Relaxed surfaces of Cu2HgSnTe4 (Pna21)

Miller indices refer to the conventional cell with roughly a = 15.3 Å, b = 7.2 Å, c = 8.8 Å. A slab's termination, or an adsorbate's site, needn't be the most stable one. Unless it was free, the lattice is the bulk crystal's, which may come from another functional.

A (111) slab (16 Cu, 8 Hg, 8 Sn and 32 Te atoms), relaxed in r2SCAN+rVV10 with the first 29 atoms held:
64
Lattice="11.3135 0 0 4.5435 16.203 0 0 0 26.3831" pbc="T T F"
Hg 8.44 5.232 11.223
Cu 7.258 1.675 11.551
Sn 13.428 13.893 11.626
Te 9.267 9.876 12.148
Te 0.964 1.989 12.22
Te 10.89 5.935 12.351
Te 6.956 13.892 12.369
Sn 3.227 0.369 12.602
Hg 9.51 12.831 12.602
Cu 4.604 5.437 12.697
Hg 2.784 9.158 12.653
Te 6.615 3.846 12.903
Te 5.234 7.894 13.065
Te 12.612 16.095 13.172
Te 14.623 12.034 13.325
Cu 10.261 8.054 13.65
Cu 11.886 4.089 13.766
Hg 10.623 0.554 14.032
Cu 5.5 12.964 14.275
Te 2.824 5.013 14.502
Te 12.272 9.139 14.831
Te 4.423 0.7 15.099
Te 10.795 13.048 15.066
Cu 12.914 11.671 15.193
Cu 11.157 15.58 15.228
Sn 7.956 4.454 15.296
Te 8.481 7.217 15.305
Cu 6.23 8.397 15.336
Te 10.38 3.109 15.586
Te 3.515 7.547 7.056
Te 12.277 6.474 7.393
Te 10.045 9.792 7.58
Hg 8.447 11.909 7.821
Te 7.576 14.405 8.103
Cu 3.784 9.321 8.792
Cu 4.801 6.67 9.019
Te 7.307 6.93 9.285
Te 5.5 11.052 9.436
Cu 8.907 8.886 9.632
Cu 9.43 14.863 9.724
Te 15.179 14.872 9.699
Te 8.887 2.62 9.897
Cu 10.717 10.472 9.988
Cu 6.067 13.601 9.999
Sn 12.686 6.491 10.163
Te 12.999 9.321 10.208
Te 11.1 13.036 10.228
Te 3.65 4.918 10.411
Te 5.017 0.996 10.56
Cu 10.584 0.993 10.637
Sn 6.68 9.155 11.046
Te 6.84 10.985 15.195
Te 5.054 14.958 15.786
Hg 5.299 4.899 16.114
Cu 7.487 15.329 16.357
Sn 13.248 6.927 16.487
Hg 4.615 10.623 16.795
Sn 9.127 11.515 16.956
Te 4.638 7.678 17.215
Te 8.004 0.121 17.304
Te 13.663 11.839 17.624
Sn 14.706 14.515 18.133
Hg 10.384 14.99 18.067
Te 8.007 13.844 18.348

A (111) slab (16 Cu, 8 Hg, 8 Sn and 32 Te atoms), relaxed in r2SCAN+rVV10 with the first 29 atoms held:
64
Lattice="11.3135 0 0 4.5435 16.203 0 0 0 26.3831" pbc="T T F"
Hg 8.44 5.232 11.223
Cu 7.258 1.675 11.551
Sn 13.428 13.893 11.626
Te 9.267 9.876 12.148
Te 0.964 1.989 12.22
Te 10.89 5.935 12.351
Te 6.956 13.892 12.369
Sn 3.227 0.369 12.602
Hg 9.51 12.831 12.602
Cu 4.604 5.437 12.697
Hg 2.784 9.158 12.653
Te 6.615 3.846 12.903
Te 5.234 7.894 13.065
Te 12.612 16.095 13.172
Te 14.623 12.034 13.325
Cu 10.261 8.054 13.65
Cu 11.886 4.089 13.766
Hg 10.623 0.554 14.032
Cu 5.5 12.964 14.275
Te 2.824 5.013 14.502
Te 12.272 9.139 14.831
Te 4.423 0.7 15.099
Te 10.795 13.048 15.066
Cu 12.914 11.671 15.193
Cu 11.157 15.58 15.228
Sn 7.956 4.454 15.296
Te 8.481 7.217 15.305
Cu 6.23 8.397 15.336
Te 10.38 3.109 15.586
Te 3.536 7.553 7.057
Te 12.307 6.457 7.381
Te 10.056 9.786 7.569
Hg 8.473 11.91 7.813
Te 7.578 14.396 8.109
Cu 3.796 9.326 8.795
Cu 4.802 6.666 9.029
Te 7.315 6.926 9.283
Te 5.513 11.047 9.451
Cu 8.915 8.89 9.623
Cu 9.437 14.86 9.72
Te 15.172 14.874 9.704
Te 8.885 2.626 9.89
Cu 10.728 10.468 9.981
Cu 6.06 13.598 10
Sn 12.688 6.489 10.156
Te 13.008 9.321 10.203
Te 11.105 13.033 10.231
Te 3.646 4.913 10.417
Te 5.017 0.993 10.559
Cu 10.576 0.993 10.645
Sn 6.696 9.141 11.049
Te 6.653 10.995 15.403
Te 5.046 14.963 15.781
Hg 5.234 4.538 16.005
Cu 7.474 15.342 16.364
Sn 13.253 6.94 16.499
Sn 9.08 11.536 16.952
Hg 4.357 10.549 17.054
Te 4.615 7.75 17.211
Te 7.962 0.246 17.281
Te 13.491 12.05 17.657
Sn 14.664 14.648 18.125
Hg 10.387 15.041 18.053
Te 8.021 13.877 18.361

A (121) slab (32 Cu, 16 Hg, 16 Sn and 64 Te atoms), relaxed in r2SCAN+rVV10 with the first 47 atoms held:
128
Lattice="17.5604 0 0 8.7233 16.7832 0 0 0 27.5098" pbc="T T F"
Cu 23.237 12.727 11.444
Cu 9.961 12.825 11.513
Te 7.763 14.12 11.766
Te 12.026 14.301 11.86
Te 9.722 5.047 12.01
Te 13.99 4.725 12.074
Cu 11.965 6.292 12.199
Hg 16.1 6.539 12.234
Hg 5.139 2.387 12.328
Te 5.513 5.137 12.322
Te 18.551 4.815 12.377
Cu 18.564 2.258 12.541
Sn 18.781 13.442 12.813
Hg 14.659 13.383 12.965
Hg 21.258 9.232 13.059
Sn 7.82 9.386 13.11
Te 18.625 10.668 13.051
Te 10.187 10.897 13.201
Te 14.363 10.626 13.251
Te 12.112 1.429 13.355
Te 23.221 11.156 13.443
Te 7.59 1.182 13.569
Te 16.321 1.613 13.622
Te 3.029 1.359 13.831
Sn 9.766 2.905 13.827
Cu 14.07 2.962 13.887
Cu 11.832 15.622 14.041
Sn 25.089 15.633 14.123
Cu 16.56 9.998 14.412
Te 12.26 7.448 14.476
Cu 12.276 9.99 14.532
Cu 18.875 5.866 14.686
Cu 5.599 5.964 14.755
Te 16.786 7.471 14.83
Te 20.962 7.26 15.007
Te 7.664 7.441 15.101
Te 18.351 14.648 15.316
Te 14.083 14.97 15.251
Cu 16.326 16.215 15.44
Hg 20.462 16.462 15.475
Hg 9.501 12.31 15.569
Te 22.912 14.738 15.618
Te 9.875 15.06 15.563
Cu 22.926 12.181 15.782
Sn 14.419 6.581 16.055
Hg 10.297 6.522 16.206
Te 14.263 3.808 16.293
Sn 7.877 12.206 7.245
Te 11.417 15.025 7.448
Te 8.61 15.09 7.351
Te 12.229 4.248 8
Te 16.597 4.204 8.033
Te 18.455 11.453 8.336
Te 3.39 4.457 8.413
Te 7.588 4.594 8.363
Te 14.255 11.771 8.595
Cu 12.067 12.941 8.672
Cu 18.759 3.359 8.94
Hg 9.63 2.944 9.1
Cu 5.554 3.312 9.055
Cu 16.423 6.37 9.098
Te 23.159 11.848 9.054
Te 9.927 11.737 9.2
Te 14.021 0.614 9.518
Sn 14.371 3.381 9.509
Cu 16.522 12.519 9.491
Hg 20.339 12.907 9.503
Te 9.993 0.344 9.675
Te 5.845 0.961 9.914
Hg 9.997 9.081 9.877
Cu 5.469 9.492 9.891
Sn 12.096 16.318 9.917
Hg 25.255 16.27 9.92
Te 12.316 7.662 10.021
Te 1.167 1.224 10.244
Cu 11.449 4.765 10.261
Te 16.558 8.484 10.281
Te 20.725 8.552 10.356
Sn 14.064 9.823 10.54
Cu 18.513 10.183 10.527
Te 7.464 8.104 10.586
Cu 7.442 5.51 10.7
Sn 3.18 5.743 10.833
Cu 12.072 0.135 11.126
Te 16.607 14.316 11.239
Cu 8.054 0.132 11.27
Te 21.187 14.387 11.67
Hg 16.922 2.111 16.315
Sn 3.433 2.597 16.362
Te 10.026 3.757 16.482
Te 5.792 4.112 16.495
Te 16.489 11.403 16.555
Te 18.771 4.236 16.77
Cu 18.399 6.865 16.799
Te 11.951 11.107 16.808
Te 20.747 11.65 16.995
Te 7.412 11.315 17.052
Cu 18.48 12.884 17.128
Sn 14.111 12.85 17.15
Cu 7.458 8.771 17.311
Sn 20.833 8.916 17.34
Cu 7.886 3.1 17.644
Te 7.957 0.579 17.708
Cu 12.185 3.1 17.717
Cu 23.406 15.954 17.839
Te 12.375 0.566 18.045
Cu 9.848 15.968 18.008
Cu 11.972 8.944 18.081
Hg 16.5 9.167 18.135
Cu 13.363 5.223 18.364
Te 16.647 0.597 18.536
Te 3.083 0.802 18.491
Te 9.697 7.968 18.523
Hg 14.257 16.338 18.605
Te 14.072 7.686 18.661
Hg 6.046 5.844 18.915
Te 18.794 7.905 19.02
Te 5.499 8.476 18.964
Hg 21.165 13.749 19.506
Te 18.482 13.858 19.488
Te 10.378 13.977 19.462
Sn 8.047 12.538 19.557
Te 14.452 13.782 19.677
Sn 18.695 16.77 19.722
Te 7.734 4.044 20.025
Te 23.681 14.547 20.003
Te 11.97 4.079 20.09
Sn 9.862 5.902 20.632

A (112) slab (24 Cu, 12 Hg, 12 Sn and 48 Te atoms), relaxed in r2SCAN+rVV10 with the first 33 atoms held:
96
Lattice="16.8279 0 0 -6.1092 15.6487 0 0 0 26.5439" pbc="T T F"
Te 8.655 1.187 11.314
Te 2.075 2.483 11.727
Te -0.991 9.86 11.887
Te -0.88 14.528 11.989
Cu 10.525 2.73 12.146
Sn 7.49 10.598 12.149
Te 1.868 6.641 12.302
Hg 6.515 14.845 12.337
Cu 9.768 7.039 12.412
Te 12.38 7.403 12.461
Te 9.426 15.323 12.881
Te -4.629 12.168 12.982
Cu 7.147 0.284 13.134
Te -1.35 3.988 13.204
Cu 1.186 4.358 13.245
Te 9.238 4.684 13.212
Hg 4.262 8.234 13.156
Sn -1.827 12.188 13.222
Hg 3.402 0.619 13.297
Sn 6.437 4.455 13.283
Cu 3.424 12.259 13.297
Cu 0.517 8.511 13.405
Te 5.96 12.436 13.625
Te 12.112 1.574 13.808
Te 8.957 8.973 13.876
Cu 14.725 1.756 14.127
Hg 11.868 9.656 14.115
Te 2.435 10.098 14.279
Sn 13.948 6.045 14.356
Cu 10.913 13.887 14.395
Te 5.796 2.007 14.454
Te 2.535 14.369 14.467
Te 5.6 6.564 14.942
Te 5.035 12.35 7.848
Te 2.479 4.865 8.082
Te 4.568 1.224 8.341
Te 2.182 9.194 8.322
Te 15.838 1.861 8.739
Sn 3.356 14.866 9.021
Te 12.831 10.142 9.096
Cu 7.017 12.836 9.24
Cu 0.973 3.293 9.251
Te -1.553 6.74 9.265
Te -4.463 14.092 9.33
Hg 10.586 8.771 9.415
Cu 4.028 10.74 9.484
Sn 1.25 6.841 9.584
Te 6.253 15.256 9.582
Cu 13.56 1.9 9.744
Cu 3.478 3.114 9.689
Hg 6.558 2.142 9.905
Te 9.11 6.632 9.923
Cu -2.256 15.1 9.958
Te 11.744 3.524 10.089
Hg 0.934 10.747 10.197
Te 9.061 11.813 10.212
Cu 6.701 6.941 10.42
Cu 11.709 11.934 10.508
Hg 14.37 4.449 10.587
Sn 0.322 0.431 10.728
Te 5.398 4.79 10.732
Cu -2.829 8.485 10.682
Te 5.516 9.106 10.805
Te 2.838 12.654 10.887
Te -1.014 7.91 15.382
Te 2.066 4.015 15.584
Te -4.198 15.259 15.599
Cu 7.294 8.318 15.711
Sn 10.495 0.432 15.799
Te 9.323 12.446 15.763
Hg 9.755 4.706 15.941
Te -1.112 12.067 15.894
Cu 6.701 12.45 16.064
Cu -2.394 9.925 16.161
Hg 1.098 6.507 16.467
Te 12.61 5.044 16.552
Cu 3.936 5.564 16.557
Te 15.159 1.852 16.684
Hg 1.008 14.549 16.655
Hg 8.358 14.891 16.716
Cu 11.046 6.989 16.897
Te 12.134 9.335 16.912
Cu -2.258 14.164 16.893
Cu 6.401 2.248 16.992
Sn 3.41 10.154 17.021
Te 6.239 10.168 17.098
Sn 1.141 1.811 17.397
Te 9.022 2.327 17.385
Te 5.627 14.286 17.513
Te 8.601 7.037 17.551
Te 3.091 7.526 18.076
Sn 10.685 11.609 18.144
Te 5.399 0.101 18.222
Te 4.978 4.021 18.268
Te -4.399 13.834 18.272
Sn 7.62 4.635 18.817
